Relaxed point defects in K4SbBi3O12 (P-1)

Each is one defect in a periodic cell, named by the atoms that it adds and removes. Nearby atoms may have rearranged, and its site needn't be the most stable one. Unless it was free, the lattice is the bulk crystal's, which may come from another functional.

Bi in place of one K atom (Bi13K15O48Sb4, charge +2), loosely relaxed in r2SCAN:
80
Lattice="7.0831 -1.4655 -8.5881 7.0865 -8.7188 0.0064 -10.7042 -8.7322 -0.0121" pbc="T T T"
O 4.204 -17.956 -8.58
O 6.093 -9.196 -8.564
O 0.752 -13.53 -8.477
O 9.654 -13.568 -8.414
Bi 7.615 -13.653 -7.891
Bi -1.271 -13.616 -7.875
Sb 13.043 -9.401 -7.895
Sb 4.221 -9.267 -7.892
O 2.045 -16.191 -7.652
K 3.529 -13.373 -7.662
O 7.376 -11.557 -7.653
K 8.781 -9.116 -7.657
O 4.042 -7.301 -7.651
K 5.282 -4.73 -7.71
O -1.551 -11.526 -7.648
K -0.025 -9.093 -7.64
O 11.269 -10.024 -7.192
O 5.828 -14.493 -7.073
O 2.474 -9.873 -7.075
O 7.621 -5.723 -7.046
O -4.196 -9.687 -6.028
O 4.81 -9.421 -5.953
O -0.693 -13.957 -5.868
O 1.103 -5.221 -5.882
K 3.437 -6.193 -5.362
K 1.742 -14.891 -5.275
O 3.173 -12.288 -5.272
K 7.046 -10.663 -5.273
O 4.823 -3.753 -5.306
K -1.83 -10.572 -5.172
O -0.439 -8.123 -5.233
O 8.307 -8.136 -5.241
Bi 3.026 -10.201 -5.062
Bi -0.673 -6.035 -5.055
Bi 8.215 -6.043 -5.055
Bi 4.676 -1.633 -5.137
O 2.653 -1.786 -4.452
O 1.037 -10.428 -4.367
O -2.672 -6.092 -4.406
O 0.784 -17.164 -4.246
O -2.855 -12.868 -4.246
O 6.221 -6.339 -4.164
O 6.223 -12.824 -4.134
O 2.801 -8.369 -3.958
Bi -1.201 -17.333 -3.554
Bi -4.815 -12.936 -3.533
Bi 4.229 -12.855 -3.521
O -4.964 -10.849 -3.354
O 4.303 -10.665 -3.366
Bi 0.661 -8.564 -3.434
K -3.537 -8.353 -3.396
O -1.369 -15.253 -3.315
K -0.012 -12.666 -3.345
O 0.479 -6.49 -3.282
K 1.753 -4.033 -3.349
Bi 5.483 -8.253 -3.187
O 2.362 -13.603 -2.776
O 4.098 -5.062 -2.763
O -1.202 -9.315 -2.637
O 7.477 -9.143 -2.624
O -4.26 -13.224 -1.52
O -7.915 -9.054 -1.549
O -2.397 -4.412 -1.507
O 1.083 -8.953 -1.416
O 5.046 -7.448 -1.166
O -0.6 -11.576 -1.017
O -3.925 -7.378 -0.98
O 1.222 -2.837 -1.026
K -1.876 -14.21 -0.93
K 3.43 -9.942 -0.917
K -5.36 -9.789 -0.939
K -0.084 -5.477 -0.933
Bi -4.221 -5.289 -0.765
Sb -0.723 -9.594 -0.726
Bi 4.626 -5.275 -0.735
Sb 1.049 -0.885 -0.719
O -6.263 -5.407 -0.225
O 2.621 -5.392 -0.149
O -0.845 -1.027 -0.121
O -2.603 -9.672 -0.034

Sb in place of one O atom (Bi12K16O47Sb5, charge +1), relaxed in r2SCAN:
80
Lattice="7.0831 -1.4655 -8.5881 7.0865 -8.7188 0.0064 -10.7042 -8.7322 -0.0121" pbc="T T T"
O 4.289 -18.041 -8.572
O 0.845 -13.646 -8.536
O 6.092 -9.263 -8.474
O 0.913 -6.915 -8.52
O 9.75 -13.548 -8.443
Bi -1.16 -13.73 -7.931
Bi 7.708 -13.608 -7.912
Sb 13.113 -9.459 -7.91
Sb 4.222 -9.398 -7.882
K 3.41 -13.438 -7.666
O -1.442 -11.63 -7.675
O 2.238 -16.216 -7.636
O 7.349 -11.584 -7.585
K -0.068 -9.17 -7.631
K 8.856 -9.211 -7.523
O 4.052 -7.415 -7.541
K 5.338 -4.806 -7.422
O 5.804 -14.274 -7.231
O 11.334 -10.064 -7.181
O 2.406 -9.882 -7.151
O 7.732 -5.803 -7.161
O -4.156 -9.746 -6.021
O 4.747 -9.74 -5.991
O -0.672 -13.952 -5.891
O 1.054 -5.233 -5.833
K 1.539 -15.092 -5.42
O 2.602 -12.276 -5.341
O -0.566 -8.007 -5.321
K 3.468 -6.264 -5.289
Bi -0.858 -6.018 -5.292
K 7.038 -10.676 -5.245
K -1.779 -10.527 -5.198
O 8.266 -8.097 -5.22
O 4.674 -3.71 -5.199
Bi 2.859 -10.21 -5.118
Bi 8.214 -5.991 -5.099
Bi 4.689 -1.621 -5.127
O 4.17 -14.951 -4.944
O 6.178 -6.033 -4.62
O 2.634 -1.712 -4.573
O 0.895 -10.253 -4.332
O 0.788 -17.194 -4.176
O -2.746 -12.789 -4.237
O 2.878 -8.478 -4.006
Bi 3.705 -13.198 -3.741
O -0.626 -4.477 -3.679
Bi -4.74 -12.935 -3.561
Bi -1.239 -17.331 -3.533
K -0.035 -12.618 -3.453
K 5.493 -8.247 -3.518
K 2.068 -3.978 -3.502
K -3.536 -8.396 -3.435
Bi 0.675 -8.379 -3.355
O -1.397 -15.238 -3.328
O 4.555 -10.858 -3.318
O -4.922 -10.849 -3.349
O 4.209 -5.163 -2.763
O 2.095 -13.989 -2.566
O 7.673 -9.457 -2.628
O -1.219 -9.29 -2.583
Sb -1.134 -3.039 -2.295
O -4.155 -13.306 -1.567
O -7.801 -8.997 -1.521
O 1.077 -8.961 -1.292
O -2.276 -4.351 -1.332
O -0.431 -11.593 -1.071
O 1.377 -2.937 -1.084
K -5.339 -9.83 -0.95
K 3.465 -9.77 -1.01
O 5.07 -7.526 -1.018
O -3.796 -7.406 -0.995
K -1.789 -14.251 -0.927
K 0.11 -5.758 -0.9
Bi 4.76 -5.438 -0.759
Sb -0.7 -9.629 -0.726
Sb 1.18 -0.945 -0.729
Bi -4.189 -5.36 -0.626
O 2.744 -5.525 -0.136
O -0.727 -1.157 -0.103
O -2.591 -9.779 -0.048

Sb in place of one O atom (Bi12K16O47Sb5, charge +3), loosely relaxed in r2SCAN:
80
Lattice="7.0831 -1.4655 -8.5881 7.0865 -8.7188 0.0064 -10.7042 -8.7322 -0.0121" pbc="T T T"
O 6.021 -9.147 -8.483
O 0.834 -13.584 -8.398
O 4.564 -11.23 -8.447
Bi 7.833 -13.669 -8.141
Sb 2.402 -18.019 -7.953
Bi -1.21 -13.659 -7.873
Sb 4.139 -9.379 -7.854
O 3.737 -7.392 -7.781
O 2.292 -16.063 -7.69
K 3.73 -13.556 -7.657
K -0.091 -9.073 -7.681
K 8.734 -8.858 -7.713
K 5.476 -4.828 -7.733
O -1.47 -11.558 -7.646
O 7.486 -11.477 -7.525
O 2.347 -9.995 -7.158
O 11.289 -9.836 -7.126
O 7.735 -5.913 -7.128
O 6.25 -14.455 -7.005
Sb 2.56 -3.259 -6.285
O -4.123 -9.556 -6.036
O 4.585 -9.416 -5.935
O -0.704 -13.963 -5.837
O 1.507 -4.753 -5.58
O 4.544 -3.625 -5.455
K 1.675 -14.938 -5.434
O 3.064 -12.419 -5.408
K 3.525 -6.521 -5.267
K -1.757 -10.595 -5.225
Bi -5.922 -10.19 -5.16
O 8.295 -8.167 -5.209
O -0.325 -8.044 -5.226
K 6.75 -10.524 -5.121
Bi 2.815 -10.343 -5.114
Bi 8.181 -6.035 -5.091
Bi -0.462 -5.95 -4.969
O 9.671 -10.632 -4.778
O -2.516 -6.109 -4.557
O 6.126 -6.114 -4.617
O 0.851 -10.541 -4.357
O -2.858 -12.791 -4.344
O 0.634 -17.164 -4.16
O 2.632 -8.542 -3.986
O -0.837 -4.099 -3.998
Bi 4.15 -12.949 -3.659
K -3.441 -8.352 -3.595
Bi 5.89 -4.25 -3.63
O -4.98 -10.877 -3.445
O 4.037 -10.881 -3.422
Bi 0.621 -8.63 -3.389
Bi 9.344 -8.586 -3.444
K 5.341 -8.308 -3.405
O -1.55 -15.247 -3.256
K -0.066 -12.81 -3.301
O 0.617 -6.496 -3.237
O 2.362 -13.995 -3.06
K 1.801 -4.001 -3.007
O 4.14 -5.052 -2.828
O 7.586 -9.413 -2.592
O -1.234 -9.202 -2.514
O -4.22 -13.186 -1.636
O -7.846 -9.128 -1.53
O -2.708 -4.388 -1.516
O 1.103 -8.973 -1.354
K 3.611 -9.753 -1.105
O -3.823 -7.705 -1.105
Bi -4.287 -5.716 -1.08
O -0.615 -11.498 -0.986
K -5.317 -9.957 -0.951
O 4.982 -7.378 -1.003
K -0.236 -5.449 -1.012
K -1.912 -14.193 -0.9
O 1.098 -2.888 -0.865
Bi 4.717 -5.281 -0.773
Sb 1.064 -0.927 -0.679
O 0.831 -14.251 -0.586
Sb -0.686 -9.54 -0.607
O 2.669 -5.324 -0.32
O -2.798 -16.499 -0.022
O -0.827 -0.983 -0.001

Sb in place of one O atom (Bi12K16O47Sb5, charge +5), loosely relaxed in r2SCAN:
80
Lattice="7.0831 -1.4655 -8.5881 7.0865 -8.7188 0.0064 -10.7042 -8.7322 -0.0121" pbc="T T T"
O 0.86 -6.884 -8.559
O 3.982 -18.118 -8.453
O 6.083 -9.253 -8.512
O 9.692 -13.53 -8.397
Bi -1.2 -13.696 -7.94
Bi 7.626 -13.587 -7.902
Sb 4.208 -9.345 -7.908
Sb 2.207 -17.825 -7.674
K 3.468 -13.386 -7.73
O -1.61 -11.621 -7.668
O 7.386 -11.531 -7.678
K -0.033 -9.222 -7.685
K 8.897 -9.084 -7.691
O 4.073 -7.368 -7.561
O 2.123 -15.9 -7.535
K 5.264 -4.814 -7.405
O 7.691 -5.736 -7.221
O 5.82 -14.494 -7.076
O 11.312 -10.059 -7.051
O 2.421 -9.927 -7.147
O 4.75 -9.606 -5.983
O -0.66 -14.007 -5.933
O -4.238 -9.471 -5.872
O 0.998 -4.985 -5.797
K 7.106 -10.504 -5.403
O -0.434 -8.264 -5.288
O 8.348 -8.109 -5.314
K 3.41 -6.213 -5.309
K 1.638 -14.908 -5.171
O 3.097 -12.33 -5.248
K -1.905 -10.576 -5.22
Bi 2.931 -10.209 -5.15
Bi -0.565 -6.229 -5.194
Bi 8.194 -6.004 -5.166
O 4.696 -3.669 -5.185
Bi 4.673 -1.603 -4.974
O 6.173 -6.051 -4.687
O 2.632 -1.745 -4.354
O -2.736 -12.818 -4.282
O 1.029 -10.561 -4.323
O -2.405 -5.881 -4.275
O 0.776 -17.147 -4.076
O 2.664 -8.424 -4.062
Bi -1.258 -17.276 -3.57
Bi -4.698 -12.957 -3.587
Bi 3.903 -12.886 -3.436
Bi 0.636 -8.665 -3.435
K -3.515 -8.292 -3.403
K 5.28 -8.045 -3.354
O 0.462 -6.51 -3.389
K 2.104 -4.128 -3.429
O -1.53 -15.234 -3.316
K -0.18 -12.722 -3.34
O -4.829 -10.859 -3.328
O 4.516 -10.854 -3.321
O 4.279 -5.24 -2.821
O -1.224 -9.337 -2.658
O 2.231 -13.699 -2.61
O 7.479 -9.509 -2.648
Sb -0.638 -2.568 -2.22
O -4.156 -13.265 -1.559
O -8.025 -8.804 -1.492
O -2.34 -4.322 -1.534
O 1.052 -8.927 -1.422
O 1.31 -2.836 -1.199
K -5.411 -9.724 -1.052
O -0.589 -11.593 -1.012
O -3.888 -7.336 -0.982
K -1.873 -14.357 -0.861
K 3.452 -9.772 -0.869
K -0.009 -5.691 -0.91
O 4.948 -7.396 -0.814
Bi 4.713 -5.26 -0.79
Sb -0.748 -9.61 -0.741
Sb 1.078 -0.875 -0.692
Bi -4.224 -5.306 -0.581
O -0.888 -1.534 -0.568
O 2.686 -5.397 -0.265
O -6.332 -12 -0.051
O -2.636 -9.705 -0.11

Sb in place of one O atom (Bi12K16O47Sb5, charge +7), loosely relaxed in r2SCAN:
80
Lattice="7.0831 -1.4655 -8.5881 7.0865 -8.7188 0.0064 -10.7042 -8.7322 -0.0121" pbc="T T T"
O 0.808 -13.537 -8.565
O 6.165 -9.292 -8.558
O 9.749 -13.599 -8.546
O 4.307 -17.784 -8.225
Bi 7.745 -13.708 -8.078
Bi -1.199 -13.59 -7.974
Sb 4.277 -9.336 -7.913
Sb 2.248 -18.001 -7.82
K 3.498 -13.328 -7.794
O -1.153 -11.364 -7.848
K 5.297 -4.788 -7.768
K 8.83 -9.167 -7.724
O 4.116 -7.359 -7.684
O 7.36 -11.703 -7.618
K 0.267 -9.032 -7.598
O 2.54 -16.054 -7.399
O 5.491 -15.114 -7.226
O 2.529 -10.024 -7.176
O 7.679 -5.601 -7.208
O 11.335 -9.845 -6.913
Sb -2.808 -7.78 -6.499
O 0.94 -5.554 -6.087
O -0.74 -13.705 -5.959
O 4.805 -9.54 -5.995
O -3.961 -9.416 -5.963
O -1.186 -8.342 -5.524
O 8.278 -8.083 -5.361
K 3.489 -6.244 -5.379
O 5.023 -3.645 -5.411
O 3.053 -12.414 -5.34
K 6.992 -10.708 -5.274
K 1.472 -14.788 -5.189
K -1.682 -10.902 -5.221
Bi 3.002 -10.284 -5.172
Bi -0.788 -6.208 -5.167
Bi 8.201 -5.935 -5.203
O 4.13 -15.225 -4.964
Bi -5.937 -10.396 -4.957
O 0.934 -10.457 -4.619
O 6.216 -6.135 -4.568
O 5.988 -13.057 -4.354
O 2.709 -1.77 -4.321
O -6.13 -8.489 -4.088
O 2.663 -8.436 -4.106
O -2.678 -12.923 -4.032
Bi -1.124 -17.212 -3.835
O -1.087 -15.188 -3.634
Bi -4.705 -13.007 -3.603
Bi 4.06 -12.858 -3.569
O 0.242 -6.779 -3.465
O 4.088 -10.798 -3.389
Bi 0.741 -8.806 -3.364
K 5.464 -8.343 -3.386
K 1.639 -4.093 -3.367
K 0.071 -12.64 -3.335
O -4.835 -10.921 -3.268
K -3.43 -8.513 -3.201
O 4.094 -4.955 -2.909
O 2.372 -13.825 -2.82
O -1.115 -9.488 -2.663
O 8.285 -8.652 -2.177
O -2.342 -4.539 -1.654
O -4.24 -13.392 -1.559
O 1.142 -9.143 -1.373
K -1.806 -14.247 -1.305
O -0.659 -11.676 -1.002
K 3.602 -9.884 -0.963
O -3.912 -7.442 -0.967
K -0.07 -5.601 -0.975
O 1.233 -2.672 -1.033
K -5.366 -9.771 -0.932
Bi 4.579 -5.214 -0.922
O 4.926 -7.288 -0.835
Bi -4.123 -5.382 -0.8
Sb -0.717 -9.679 -0.704
Sb -9.636 -9.535 -0.506
O -6.218 -5.428 -0.348
O 2.634 -5.36 -0.22
O -2.598 -9.708 -0.144
O -0.798 -0.861 -0.001

Sb in place of one O atom (Bi12K16O47Sb5, charge +2, atomic moments summing to 0.8 μB), loosely relaxed in r2SCAN:
80
Lattice="7.0831 -1.4655 -8.5881 7.0865 -8.7188 0.0064 -10.7042 -8.7322 -0.0121" pbc="T T T"
O 4.276 -18.068 -8.565
O 0.828 -13.656 -8.537
O 9.733 -13.504 -8.491
O 6.048 -9.24 -8.511
O 0.905 -6.878 -8.536
Bi -1.18 -13.754 -7.937
Bi 7.711 -13.574 -7.924
Sb 13.095 -9.467 -7.916
Sb 4.187 -9.365 -7.876
K 3.442 -13.483 -7.718
O -1.44 -11.65 -7.709
K -0.057 -9.158 -7.653
O 2.24 -16.224 -7.642
O 7.368 -11.53 -7.626
K 8.862 -9.176 -7.503
O 4.031 -7.385 -7.539
K 5.315 -4.788 -7.39
O 5.846 -14.279 -7.176
O 11.327 -10.076 -7.188
O 7.713 -5.808 -7.168
O 2.402 -9.892 -7.109
O -4.162 -9.766 -6.032
O 4.756 -9.673 -5.986
O -0.682 -13.969 -5.894
O 1.11 -5.115 -5.845
K 1.585 -15.058 -5.437
O 2.764 -12.348 -5.387
K 7.045 -10.673 -5.252
K -1.797 -10.59 -5.254
O -0.3 -7.944 -5.264
K 3.453 -6.281 -5.256
O 8.225 -8.088 -5.215
Bi -0.753 -5.933 -5.227
O 4.636 -3.699 -5.175
Bi 2.929 -10.295 -5.113
Bi 8.193 -5.985 -5.103
Bi 4.676 -1.61 -5.129
O 4.305 -15.037 -4.863
O 9.702 -10.403 -4.598
O 6.156 -6.012 -4.64
O 0.935 -10.461 -4.345
O 0.771 -17.168 -4.202
O -2.758 -12.786 -4.234
O 2.79 -8.524 -3.987
Bi 3.794 -13.239 -3.714
Bi -1.254 -17.32 -3.552
Bi -4.754 -12.927 -3.558
O -0.55 -4.4 -3.604
K 5.48 -8.214 -3.526
K 2.127 -3.918 -3.477
K -0.073 -12.749 -3.39
Bi 0.658 -8.624 -3.409
K -3.601 -8.411 -3.399
O -1.438 -15.239 -3.314
O -4.943 -10.839 -3.344
O 4.538 -10.835 -3.343
O 4.211 -5.19 -2.765
O 2.144 -13.988 -2.582
O 7.648 -9.489 -2.643
O -1.249 -9.339 -2.609
Sb -1.112 -2.944 -2.251
O -4.163 -13.301 -1.569
O -7.822 -9.01 -1.542
O 1.038 -8.876 -1.317
O -2.251 -4.278 -1.313
O -0.461 -11.557 -1.067
O 1.288 -2.96 -1.085
K 3.443 -9.73 -1.013
O 5.063 -7.529 -1.023
O -3.844 -7.391 -0.971
K -1.822 -14.274 -0.899
K -5.366 -9.853 -0.928
K 0.113 -5.752 -0.932
Bi 4.755 -5.442 -0.762
Sb -0.755 -9.609 -0.707
Sb 1.167 -0.957 -0.746
Bi -4.192 -5.327 -0.627
O 2.733 -5.534 -0.155
O -0.756 -1.175 -0.152
O -2.624 -9.762 -0.031

Sb in place of one O atom (Bi12K16O47Sb5, charge +4, atomic moments summing to 0.8 μB), loosely relaxed in r2SCAN:
80
Lattice="7.0831 -1.4655 -8.5881 7.0865 -8.7188 0.0064 -10.7042 -8.7322 -0.0121" pbc="T T T"
O 4.278 -17.977 -8.589
O 0.84 -13.589 -8.454
O 4.526 -11.203 -8.534
O 6.028 -9.152 -8.529
Sb 2.39 -18.047 -7.957
Bi 7.586 -13.609 -7.972
Bi -1.18 -13.667 -7.883
Sb 4.155 -9.366 -7.863
O 2.231 -16.096 -7.666
K 3.571 -13.493 -7.722
K -0.071 -9.1 -7.678
K 8.736 -8.876 -7.686
O 3.86 -7.359 -7.747
K 5.554 -4.852 -7.737
O -1.459 -11.57 -7.641
O 7.426 -11.47 -7.575
O 2.367 -9.979 -7.163
O 11.273 -9.929 -7.146
O 7.778 -5.925 -7.128
O 6.01 -14.434 -6.918
Sb 2.709 -3.31 -6.401
O -4.16 -9.571 -6.028
O 4.629 -9.455 -5.958
O -0.663 -13.956 -5.841
O 1.476 -4.801 -5.809
O 4.558 -3.677 -5.504
O 3.074 -12.442 -5.386
K 1.709 -14.962 -5.349
K -1.779 -10.571 -5.252
Bi -5.948 -10.224 -5.164
O -0.354 -8.065 -5.247
O 8.34 -8.143 -5.179
K 3.531 -6.515 -5.246
K 6.825 -10.515 -5.125
Bi 2.849 -10.351 -5.135
Bi 8.217 -6.006 -5.094
O 9.662 -10.711 -4.924
Bi -0.577 -6.018 -4.907
O 6.159 -6.126 -4.619
O 0.871 -10.533 -4.412
O -2.857 -12.773 -4.343
O -2.576 -6.163 -4.324
O 0.625 -17.205 -4.143
O 6.239 -12.826 -4.069
O 2.658 -8.551 -4.005
Bi 4.148 -12.912 -3.623
Bi 5.903 -4.286 -3.615
K -3.516 -8.443 -3.515
Bi -1.351 -17.246 -3.405
O -5.036 -10.926 -3.443
O 4.081 -10.852 -3.443
Bi 0.651 -8.648 -3.427
K 5.38 -8.325 -3.424
K -0.104 -12.738 -3.327
O 0.638 -6.511 -3.268
O -1.515 -15.188 -3.237
K 1.789 -3.974 -3.106
O 2.311 -13.832 -2.922
O 4.131 -5.062 -2.842
O 7.626 -9.426 -2.593
O -1.23 -9.224 -2.597
O -4.22 -13.241 -1.63
O -7.834 -9.059 -1.488
O -2.612 -4.323 -1.498
O 1.086 -8.994 -1.386
K 3.618 -9.747 -1.143
O -3.872 -7.62 -1.074
O -0.689 -11.504 -0.996
K -5.347 -9.925 -0.965
O 4.989 -7.408 -1.017
Bi -4.194 -5.609 -1.001
K -0.149 -5.457 -1.011
K -1.934 -14.207 -0.861
O 1.16 -2.893 -0.898
Bi 4.702 -5.318 -0.78
Sb -0.727 -9.521 -0.694
Sb 1.078 -0.936 -0.668
O -6.127 -5.371 -0.292
O 2.672 -5.354 -0.305
O -0.815 -1.006 -0.013

Sb in place of one O atom (Bi12K16O47Sb5, charge +6, atomic moments summing to 0.8 μB), loosely relaxed in r2SCAN:
80
Lattice="7.0831 -1.4655 -8.5881 7.0865 -8.7188 0.0064 -10.7042 -8.7322 -0.0121" pbc="T T T"
O 9.767 -13.597 -8.56
O 6.17 -9.285 -8.557
O 6.278 -2.36 -8.428
O 4.311 -17.758 -8.197
Bi 7.763 -13.701 -8.077
Bi -1.193 -13.598 -7.983
O -1.139 -11.348 -7.94
Sb 4.277 -9.336 -7.924
Sb 2.254 -17.994 -7.774
K 3.477 -13.327 -7.826
K 5.338 -4.823 -7.75
K 8.847 -9.139 -7.662
O 4.113 -7.36 -7.695
O 7.373 -11.696 -7.609
K 0.241 -9.028 -7.607
O 2.526 -16.021 -7.398
O 5.491 -15.099 -7.223
O 2.521 -10.005 -7.191
O 7.721 -5.662 -7.184
O 11.335 -9.838 -6.916
Sb 4.273 -16.482 -6.494
O 0.953 -5.568 -6.094
O -0.718 -13.633 -5.981
O 4.803 -9.547 -6.006
O -3.934 -9.362 -5.937
O -1.183 -8.316 -5.513
O 3.042 -12.408 -5.366
K 3.517 -6.229 -5.382
O 5.016 -3.672 -5.424
K -1.689 -10.91 -5.304
O 8.371 -8.083 -5.285
K 1.424 -14.841 -5.166
K 7.037 -10.653 -5.247
Bi 2.996 -10.28 -5.184
Bi -0.784 -6.196 -5.169
Bi 8.27 -5.965 -5.168
O 4.135 -15.196 -4.956
Bi 4.676 -1.701 -4.929
O 0.923 -10.439 -4.638
O 6.251 -6.143 -4.575
O 5.99 -13.034 -4.381
O 2.671 -1.836 -4.387
O -2.675 -12.898 -4.067
O -6.084 -8.533 -4.123
O 2.657 -8.428 -4.123
Bi -1.118 -17.227 -3.639
O -1.028 -15.115 -3.634
Bi -4.693 -13.02 -3.625
Bi 4.053 -12.869 -3.601
O 0.247 -6.766 -3.464
K 0.053 -12.613 -3.357
O 4.056 -10.807 -3.392
Bi 0.736 -8.796 -3.371
K 5.443 -8.314 -3.392
O -4.873 -10.962 -3.262
K 1.667 -4.094 -3.348
K -3.447 -8.568 -3.234
O 4.117 -5.007 -2.908
O 2.355 -13.798 -2.827
O -1.109 -9.482 -2.655
O 7.929 -8.698 -2.167
O -2.334 -4.563 -1.689
O -4.217 -13.399 -1.571
O 1.153 -9.131 -1.376
K -1.802 -14.254 -1.309
O -0.639 -11.668 -1
K -5.422 -9.745 -0.973
O -3.891 -7.442 -0.994
K -0.047 -5.592 -0.964
O 1.173 -2.713 -1.006
K 3.627 -9.862 -0.943
Bi 4.614 -5.23 -0.921
O 4.964 -7.306 -0.818
Bi -4.115 -5.382 -0.819
Sb -0.702 -9.67 -0.697
Sb 1.001 -0.826 -0.503
O -6.205 -5.423 -0.345
O 2.661 -5.372 -0.228
O -2.586 -9.709 -0.142
O -6.273 -12.067 -0.018

Sb in place of one K atom (Bi12K15O48Sb5, charge +4), loosely relaxed in r2SCAN:
80
Lattice="7.0831 -1.4655 -8.5881 7.0865 -8.7188 0.0064 -10.7042 -8.7322 -0.0121" pbc="T T T"
O 4.154 -17.955 -8.492
O 9.551 -13.543 -8.481
O 0.688 -13.547 -8.435
Sb 4.218 -9.214 -7.975
Bi 7.527 -13.664 -7.922
Sb 12.981 -9.448 -7.877
Bi 9.353 -4.879 -7.867
O 4.1 -7.233 -7.79
O 1.897 -16.261 -7.682
K 8.675 -9.152 -7.703
K 0.052 -9.149 -7.677
K 5.236 -4.686 -7.73
O 7.194 -11.593 -7.632
O -1.591 -11.523 -7.645
K 3.489 -13.35 -7.533
O 11.204 -10.099 -7.215
O 5.788 -14.579 -7.08
O 7.551 -5.764 -7.037
O 2.603 -9.632 -6.829
O 5.143 -9.359 -6.203
O -4.286 -9.685 -6.009
O -0.768 -13.915 -5.873
O 1.073 -5.251 -5.922
K 3.467 -6.092 -5.489
K 1.598 -15.01 -5.332
O 8.364 -8.184 -5.278
O 4.809 -3.789 -5.287
K 7.111 -10.782 -5.183
K -2.007 -10.628 -5.206
O -0.39 -8.267 -5.223
O 3.518 -11.969 -5.101
Bi -0.639 -6.154 -5.118
Bi 8.199 -6.115 -5.07
Bi 4.609 -1.67 -5.136
Bi 3.55 -9.851 -4.951
O -2.679 -6.27 -4.522
O 2.62 -1.813 -4.374
O -2.962 -12.976 -4.256
O 0.769 -17.209 -4.23
O -0.863 -4.292 -4.067
O 1.704 -10.187 -3.973
O 6.224 -6.574 -3.989
O 3.693 -8.001 -3.798
Bi 4.221 -13.137 -3.567
Bi -1.204 -17.316 -3.549
Bi -4.871 -12.927 -3.481
O -1.316 -15.233 -3.364
K 0.033 -12.571 -3.395
O -4.997 -10.859 -3.355
O 5.125 -10.074 -3.402
Bi 0.522 -8.618 -3.335
K -3.648 -8.412 -3.343
O 0.53 -6.566 -3.314
K 1.735 -4.078 -3.303
Sb 5.537 -8.177 -3.06
O 2.338 -13.802 -2.874
O 4.059 -5.063 -2.767
O -1.268 -9.485 -2.696
O 7.393 -8.869 -2.568
O -2.538 -4.253 -1.556
O -4.322 -13.206 -1.471
O -7.986 -9.054 -1.546
O 0.989 -9.06 -1.37
O 5.072 -7.495 -1.269
K 3.436 -10.013 -1.11
K -1.944 -14.262 -0.967
O -0.727 -11.633 -1.024
K -0.185 -5.395 -0.977
O 1.147 -2.798 -1.034
K -5.424 -9.852 -0.942
O -4.088 -7.381 -0.946
Bi -4.317 -5.279 -0.782
Sb -0.86 -9.667 -0.723
Bi 4.545 -5.254 -0.736
Sb 0.994 -0.849 -0.691
O -1.093 -7.731 -0.27
O -6.339 -5.403 -0.265
O 2.531 -5.381 -0.195
O -0.894 -1.039 -0.128
O -2.734 -9.665 -0.045

Sb in place of one K atom (Bi12K15O48Sb5, charge +2), loosely relaxed in r2SCAN:
80
Lattice="7.0831 -1.4655 -8.5881 7.0865 -8.7188 0.0064 -10.7042 -8.7322 -0.0121" pbc="T T T"
O 6.055 -9.208 -8.582
O 4.23 -17.95 -8.536
O 0.731 -13.521 -8.465
O 9.641 -13.541 -8.457
Sb 2.363 -18.136 -7.883
Bi -1.294 -13.622 -7.879
Bi 7.618 -13.644 -7.882
Sb 4.177 -9.288 -7.909
K 3.558 -13.369 -7.667
K 8.741 -9.158 -7.665
O 4.012 -7.314 -7.661
K 5.235 -4.732 -7.736
O 2.027 -16.204 -7.639
O 7.324 -11.557 -7.63
O -1.548 -11.533 -7.646
K -0.025 -9.072 -7.631
O 11.276 -10.027 -7.213
O 5.835 -14.5 -7.073
O 2.427 -9.904 -7.102
O 7.596 -5.716 -7.026
O -4.197 -9.716 -6.011
O 4.76 -9.482 -6.003
O -0.7 -13.938 -5.874
O 1.119 -5.256 -5.882
K 1.739 -14.865 -5.283
O 3.107 -12.337 -5.314
K 3.451 -6.283 -5.331
O 4.821 -3.779 -5.286
K -1.808 -10.585 -5.169
K 6.959 -10.635 -5.236
O -0.495 -8.14 -5.24
O 8.329 -8.122 -5.246
Bi 2.986 -10.238 -5.079
Bi -0.679 -6.053 -5.057
Bi 4.661 -1.649 -5.148
Bi 8.24 -6.036 -5.047
O 2.637 -1.778 -4.45
O 0.971 -10.473 -4.418
O -2.692 -6.119 -4.442
O 0.794 -17.165 -4.283
O -2.889 -12.873 -4.251
O 6.201 -12.85 -4.144
O 2.698 -8.412 -4
O 6.29 -6.392 -3.988
Bi -1.168 -17.309 -3.569
Bi 4.185 -12.89 -3.559
Bi -4.828 -12.909 -3.492
Bi 0.624 -8.61 -3.459
O 4.209 -10.764 -3.387
K -3.545 -8.356 -3.398
K 1.733 -4.063 -3.379
O -1.331 -15.235 -3.315
K -0.005 -12.661 -3.316
O -5.005 -10.835 -3.341
O 0.451 -6.526 -3.284
Sb 5.657 -8.119 -3.074
O 2.334 -13.66 -2.794
O 4.097 -5.053 -2.739
O -1.233 -9.356 -2.648
O 7.452 -9.001 -2.592
O -7.925 -9.062 -1.567
O -4.261 -13.188 -1.487
O -2.421 -4.438 -1.535
O 1.048 -8.982 -1.426
O 5.172 -7.409 -1.215
O -0.622 -11.589 -1.001
K 3.439 -9.92 -1.017
O -3.96 -7.383 -0.995
K -0.119 -5.498 -0.952
O 1.211 -2.819 -1.04
K -1.864 -14.197 -0.918
K -5.369 -9.783 -0.907
Bi -4.237 -5.291 -0.779
Sb -0.754 -9.607 -0.731
Bi 4.626 -5.248 -0.712
Sb 1.058 -0.87 -0.698
O -6.271 -5.397 -0.224
O -2.644 -9.683 -0.081
O 2.617 -5.405 -0.136
O -0.834 -1.018 -0.114
